Relaxed structures from a DFT study of the aqueous equilibrium [Zr(C2O4)(OH)2(H2O)3] + C2H2O4 ⇌ [Zr(C2O4)2(H2O)4] + H2O; ligand, in any protonation state: oxalate

They can include metastable forms and fragments. Learned potentials proposed many of the starting structures.

A dissolved species (4 C, 8 H, 12 O and 1 Zr atoms, singlet), relaxed in B3LYP-D4 in a continuum of water:
25
pbc="F F F"
Zr -0.019 -0.113 0.147
O -0.217 2.008 -0.155
C -1.317 2.538 -0.577
O -1.504 3.726 -0.801
C -2.44 1.479 -0.784
O -2.042 0.284 -0.498
O -3.556 1.794 -1.175
O 0.391 -0.255 -1.946
C 1.54 0.074 -2.446
O 1.833 0.063 -3.633
C 2.561 0.503 -1.351
O 2.056 0.461 -0.166
O 3.706 0.831 -1.64
O -1.398 -0.838 1.825
O 1.27 -1.742 1.123
O 0.615 0.886 2.114
O -0.736 -2.171 -0.596
H -2.294 -1.13 1.59
H -1.078 -1.432 2.525
H 0.852 -2.508 1.55
H 2.008 -1.468 1.691
H 1.366 1.498 2.035
H 0.817 0.309 2.871
H -1.492 -2.594 -0.154
H -0.921 -2.203 -1.549

A dissolved species (4 C, 10 H, 13 O and 1 Zr atoms, singlet), relaxed in B3LYP-D4 in a continuum of water:
28
pbc="F F F"
Zr 0.055 0.031 -0.109
O -0.555 2.124 0.299
C -1.265 2.431 1.325
O -1.64 3.56 1.632
C -1.628 1.192 2.192
O -1.174 0.094 1.703
O -2.284 1.307 3.225
O 0.977 -1.576 1.029
C 0.408 -2.722 1.193
O 0.865 -3.665 1.829
C -0.971 -2.813 0.478
O -1.284 -1.733 -0.139
O -1.646 -3.839 0.53
O 0.758 1.552 -1.729
O 2.341 -0.241 -0.754
O 0.355 -1.256 -2.03
O 1.44 0.994 1.519
O -1.888 0.457 -1.251
H 0.23 2.368 -1.718
H 0.875 1.298 -2.659
H 2.795 -0.862 -0.159
H 2.867 0.576 -0.741
H 1.032 -1.024 -2.685
H -0.429 -1.556 -2.516
H 1.774 1.883 1.316
H 2.211 0.467 1.784
H -1.926 1.235 -1.832
H -2.292 -0.283 -1.732

A dissolved species (4 C, 6 H, 11 O and 1 Zr atoms, singlet), relaxed in B3LYP-D4 in a continuum of water:
22
pbc="F F F"
Zr 0.177 0.059 -0.143
O -0.735 -1.473 1.052
C -1.826 -2.049 0.662
O -2.438 -2.922 1.259
C -2.318 -1.506 -0.716
O -1.545 -0.561 -1.169
O -3.313 -1.94 -1.268
O -0.425 1.279 1.475
C -0.833 2.5 1.291
O -1.197 3.273 2.16
C -0.813 2.902 -0.217
O -0.379 1.937 -0.968
O -1.172 4.005 -0.596
O 1.033 -1.735 -1.274
O 2.017 0.785 -1.204
O 1.823 -0.42 1.334
H 1.987 -1.921 -1.235
H 0.585 -2.589 -1.149
H 2.877 0.333 -1.16
H 2.192 1.741 -1.231
H 1.608 -0.991 2.091
H 2.693 -0.706 1.007

A dissolved species (4 C, 8 H, 12 O and 1 Zr atoms, singlet), relaxed in B3LYP-D4 in a continuum of water:
25
pbc="F F F"
Zr -0.145 -0.08 0.073
O -0.743 0.953 -1.735
C -0.016 0.915 -2.8
O -0.253 1.484 -3.859
C 1.256 0.035 -2.616
O 1.326 -0.484 -1.433
O 2.069 -0.119 -3.517
O 1.555 -0.477 1.355
C 2.38 0.46 1.682
O 3.383 0.332 2.372
C 1.968 1.843 1.094
O 0.877 1.776 0.402
O 2.632 2.851 1.293
O -1.005 -0.785 2.083
O 0.105 -2.366 -0.049
O -1.705 1.439 0.805
O -2.119 -1.038 -0.601
H -0.555 -1.515 2.539
H -1.959 -0.944 2.175
H 1.024 -2.684 -0.031
H -0.382 -2.916 0.588
H -1.679 2.303 0.359
H -2.639 1.17 0.816
H -2.813 -0.455 -0.951
H -2.562 -1.699 -0.043

A dissolved species with 12 outer waters (4 C, 32 H, 24 O and 1 Zr atoms, singlet), relaxed in B3LYP-D4 in a continuum of water:
61
pbc="F F F"
Zr 0.336 0.751 0.613
O 0.42 2.81 -0.09
C -0.621 3.425 -0.531
O -0.653 4.56 -0.995
C -1.913 2.564 -0.42
O -1.709 1.419 0.12
O -2.997 2.978 -0.833
O 0.167 0.424 -1.544
C 1.19 0.396 -2.313
O 1.171 0.235 -3.534
C 2.526 0.579 -1.545
O 2.35 0.669 -0.265
O 3.604 0.617 -2.123
O -0.894 0.623 2.527
O 1.388 -0.85 1.861
O 1.43 1.912 2.169
O -0.68 -1.175 0.309
H -1.841 0.324 2.422
H -0.505 0.122 3.261
H 1.611 -1.697 1.369
H 2.221 -0.577 2.275
H 2.326 2.261 1.887
H 1.581 1.506 3.062
H -0.965 -1.739 1.041
H -1.09 -1.519 -0.558
O 2.194 -3.006 0.571
H 1.721 -3.138 -0.293
H 2.096 -3.839 1.057
O 2.108 0.739 4.508
H 1.611 -0.06 4.748
H 2.114 1.286 5.31
O 4.35 -1.106 0.874
H 3.787 -0.411 0.48
H 3.785 -1.901 0.809
O -1.723 -2.19 -1.81
H -1.597 -1.69 -2.663
H -2.689 -2.12 -1.601
O 0.914 -3.252 -1.808
H -0.045 -3.053 -1.792
H 0.988 -4.117 -2.238
O -3.403 0.951 -4.189
H -4.059 0.734 -4.868
H -3.899 0.929 -3.336
O -1.348 -0.891 -4.153
H -2.052 -0.2 -4.186
H -0.504 -0.409 -4.016
O 4.642 0.478 3.163
H 3.808 0.467 3.675
H 4.538 -0.216 2.472
O 3.908 2.501 1.409
H 3.753 1.977 0.602
H 4.292 1.846 2.043
O -4.342 -1.757 -1.184
H -4.542 -1.947 -0.255
H -4.451 -0.781 -1.279
O -4.634 0.939 -1.699
H -4.117 1.667 -1.275
H -5.556 1.239 -1.698
O -3.411 0.078 1.839
H -3.11 0.488 1.001
H -3.582 -0.85 1.617

A dissolved species with 12 outer waters (4 C, 32 H, 24 O and 1 Zr atoms, singlet), relaxed in B3LYP-D4 in a continuum of water:
61
pbc="F F F"
Zr -0.205 0.61 -0.982
O 0.046 2.77 -1.205
C -0.874 3.531 -1.682
O -0.78 4.737 -1.89
C -2.19 2.762 -1.986
O -2.106 1.504 -1.708
O -3.177 3.333 -2.437
O 0.235 0.551 -3.104
C 1.422 0.751 -3.567
O 1.739 0.785 -4.751
C 2.469 0.956 -2.435
O 1.964 0.869 -1.265
O 3.654 1.183 -2.697
O -1.716 0.111 0.618
O 0.743 -1.261 -0.282
O 0.601 1.307 1
O -1.352 -1.15 -1.914
H -2.485 -0.47 0.396
H -1.38 -0.15 1.518
H 0.176 -1.97 0.112
H 1.589 -1.232 0.261
H 1.588 1.431 1.1
H 0.326 0.779 1.796
H -2.127 -1.463 -1.385
H -1.724 -0.98 -2.826
O -3.58 -1.527 -0.413
H -4.162 -1.031 -1.038
H -4.074 -2.295 -0.089
O -0.492 -3.886 -1.941
H -0.708 -2.942 -2.094
H -1.179 -4.38 -2.413
O 5.057 1.89 -0.411
H 5.294 2.823 -0.521
H 4.586 1.647 -1.245
O -0.691 -3.343 0.724
H -1.609 -3.082 0.896
H -0.694 -3.744 -0.181
O -0.425 -0.272 2.893
H 0.06 -1.123 3.015
H -0.724 0.04 3.78
O 2.869 -1.314 1.266
H 2.384 -1.725 2.012
H 3.021 -0.369 1.507
O 0.961 -2.634 2.859
H 0.996 -3.26 3.598
H 0.433 -3.071 2.155
O 3.199 1.404 1.546
H 3.457 1.842 2.39
H 3.882 1.643 0.871
O -1.271 0.714 5.301
H -2.081 0.297 5.636
H -0.625 0.598 6.016
O -2.628 -0.825 -4.241
H -3.421 -0.452 -3.797
H -2.281 -0.103 -4.786
O -4.427 0.151 -2.355
H -5.197 0.736 -2.419
H -3.67 0.727 -2.09
O 3.888 2.621 3.93
H 4.306 1.999 4.547
H 3.111 2.951 4.409
